Relaxed surfaces of LuBiO3 (R3c)

Miller indices refer to the conventional cell with roughly a = 5.9 Å, c = 15.0 Å. A slab's termination, or an adsorbate's site, needn't be the most stable one. Unless it was free, the lattice is the bulk crystal's, which may come from another functional.

A (01-12) slab (6 Bi, 6 Lu and 18 O atoms), relaxed in r2SCAN+rVV10 with the first 10 atoms held:
30
Lattice="5.9244 0 0 0 5.9741 0 0 0 25.9352" pbc="T T F"
O 4.901 2.102 11.826
O 3.986 5.089 11.826
Lu 0 0.067 11.948
Lu 2.962 3.054 11.948
O 1.607 1.523 12.655
O 1.355 4.51 12.655
Bi 0 2.669 13.766
Bi 2.962 5.657 13.766
O 5.341 0.508 14.109
O 3.546 3.495 14.109
O 0.984 2.097 7.665
O 1.978 5.084 7.665
Lu 0.133 0.096 7.875
Lu 2.829 3.083 7.875
O 4.288 1.527 8.407
O 4.598 4.514 8.407
Bi 5.836 2.688 9.587
Bi 3.05 5.675 9.587
O 0.56 0.464 9.884
O 2.403 3.451 9.884
O 0.917 2.243 15.961
O 2.046 5.23 15.961
Lu 5.871 0.085 16.183
Lu 3.015 3.072 16.183
O 4.114 1.328 16.78
O 4.772 4.316 16.78
Bi 0.158 2.777 17.961
Bi 2.804 5.764 17.961
O 0.833 0.615 18.137
O 2.129 3.602 18.137

A (11-20) slab (8 Bi, 8 Lu and 24 O atoms), relaxed in r2SCAN+rVV10:
40
Lattice="5.9741 0 0 0.099 8.413 0 0 0 28.0036" pbc="T T F"
O 1.149 3.592 8.623
O 1.122 0.366 8.833
O 3.555 6.32 8.947
Bi 0.027 2.033 9.36
Lu 2.876 4.245 9.601
Bi 5.601 6.23 9.578
Lu 3.031 8.38 9.757
O 3.249 2.111 10.249
O 5.032 7.9 10.75
O 4.719 4.754 10.877
O 1.653 5.025 11.063
O 0.45 2.164 11.633
O 2.234 8.284 11.714
Lu 0.106 4.194 12.443
Lu 0.022 0.097 12.516
Bi 2.741 1.898 12.453
Bi 2.691 6.07 12.673
O 0.535 6.44 13.065
O 1.981 4.153 13.712
O 4.37 0.826 13.769
O 1.383 0.826 14.235
O 4.968 4.153 14.292
O 3.522 6.44 14.938
Bi 5.678 6.07 15.33
Lu 3.009 0.097 15.487
Bi 5.728 1.898 15.551
Lu 3.093 4.194 15.561
O 5.221 8.284 16.289
O 3.438 2.164 16.371
O 4.64 5.025 16.941
O 1.732 4.754 17.127
O 2.045 7.9 17.254
O 0.262 2.111 17.755
Lu 6.019 8.38 18.247
Lu 5.863 4.245 18.403
Bi 2.614 6.23 18.426
Bi 3.014 2.033 18.643
O 0.568 6.32 19.057
O 4.109 0.366 19.171
O 4.136 3.592 19.38

A (11-23) slab (10 Bi, 10 Lu and 30 O atoms), relaxed in r2SCAN+rVV10 with the first 16 atoms held:
50
Lattice="5.9741 0 0 2.9375 9.8319 0 0 0 27.5383" pbc="T T F"
O 3.396 6.59 11.483
O 2.052 2.691 11.766
Lu 5.992 3.565 12.314
Bi 5.607 0.11 12.689
O 3.445 0.49 13.249
O 4.461 4.487 13.533
O 1.474 4.715 13.641
Lu 3.005 6.242 13.582
O 5.039 7.219 13.909
O 6.432 2.113 14.017
Bi 2.62 2.787 13.957
O 8.026 8.046 14.301
Lu 5.992 8.919 14.849
Bi 5.607 5.464 15.224
O 3.445 5.845 15.784
O 1.523 0.01 16.067
Bi 5.251 9.174 7.785
O 3.302 9.532 8.302
O 4.323 3.963 8.577
O 1.11 3.515 8.846
Lu 5.949 5.424 8.839
O 3.144 0.83 8.941
Bi 5.411 2.05 8.887
O 1.993 6.225 8.941
O 5.08 7.435 9.036
Lu 2.892 7.994 9.826
Bi 2.724 4.427 10.001
O 5.949 5.165 10.878
O 5.023 2 11.033
O 7.417 9.005 11.041
Lu 2.932 0.832 11.085
O 4.322 9.188 11.195
Bi 5.51 7.269 11.67
O 4.57 0.291 16.102
Lu 6.158 1.775 16.153
O 2.221 2.751 16.414
O 6.361 7.472 16.466
Bi 2.693 8.246 16.504
O 5.235 3.608 16.872
Lu 3.025 4.566 17.532
Bi 2.876 1.166 17.839
O 0.638 1.374 18.395
O 7.262 5.322 18.432
Lu 6.107 7.186 18.525
O 4.546 5.641 18.714
O 7.911 8.443 18.735
O 3.531 2.915 18.943
Bi 5.68 3.852 18.973
O 4.99 8.792 19.446
Lu 3.235 9.641 19.678

A (10-10) slab (14 Bi, 14 Lu and 42 O atoms), relaxed in r2SCAN+rVV10 with the first 30 atoms held:
70
Lattice="5.9244 0 0 0 14.694 0 0 0 26.201" pbc="T T F"
O 4.569 6.457 11.04
O 1.355 13.804 11.04
O 5.341 1.559 11.103
O 0.583 8.906 11.103
Bi 2.962 0.686 11.295
Lu 2.962 4.859 11.295
Bi 2.962 8.033 11.295
Lu 2.962 12.206 11.295
O 1.024 4.008 11.74
O 4.901 11.355 11.74
O 4.317 4.008 12.751
O 2.379 6.457 12.813
O 1.607 11.355 12.751
O 3.546 13.804 12.813
Lu 0 2.41 13.005
Bi 0 5.584 13.005
Lu 0 9.757 13.005
Bi 0 12.931 13.005
O 1.939 1.559 13.45
O 3.986 8.906 13.45
O 4.569 1.559 14.461
O 0.583 4.008 14.524
O 1.355 8.906 14.461
O 5.341 11.355 14.524
Bi 2.962 3.135 14.715
Lu 2.962 7.308 14.715
Bi 2.962 10.482 14.715
Lu 2.962 14.655 14.715
O 4.901 6.457 15.161
O 1.024 13.804 15.161
O 2.386 4.238 7.314
O 3.538 11.585 7.314
Bi 2.949 6.139 7.735
Bi 2.975 13.486 7.735
Lu 3.054 2.47 8.157
O 4.914 5.819 8.186
Lu 2.871 9.817 8.157
O 1.01 13.166 8.186
O 4.964 1.568 8.278
O 0.961 8.915 8.278
O 1.682 1.36 9.251
O 4.242 8.707 9.251
Lu 5.86 7.234 9.444
Lu 0.065 14.581 9.444
Bi 5.811 3.099 9.63
Bi 0.113 10.446 9.63
O 3.666 3.495 9.842
O 2.016 6.367 9.796
O 2.258 10.842 9.842
O 3.908 13.714 9.796
O 2.209 1.522 16.175
O 3.716 8.869 16.175
O 1.771 6.38 16.366
O 4.154 13.727 16.366
Bi 0.113 0.612 16.472
Lu 5.912 4.716 16.545
Bi 5.811 7.959 16.472
Lu 0.013 12.063 16.545
O 4.132 3.606 16.767
O 1.792 10.953 16.767
O 4.972 6.444 17.789
O 0.952 13.791 17.789
Lu 2.832 2.521 17.94
O 1.198 3.76 17.932
Lu 3.092 9.868 17.94
O 4.727 11.107 17.932
Bi 2.875 6.155 18.27
Bi 3.05 13.502 18.27
O 3.48 0.717 18.799
O 2.444 8.064 18.799
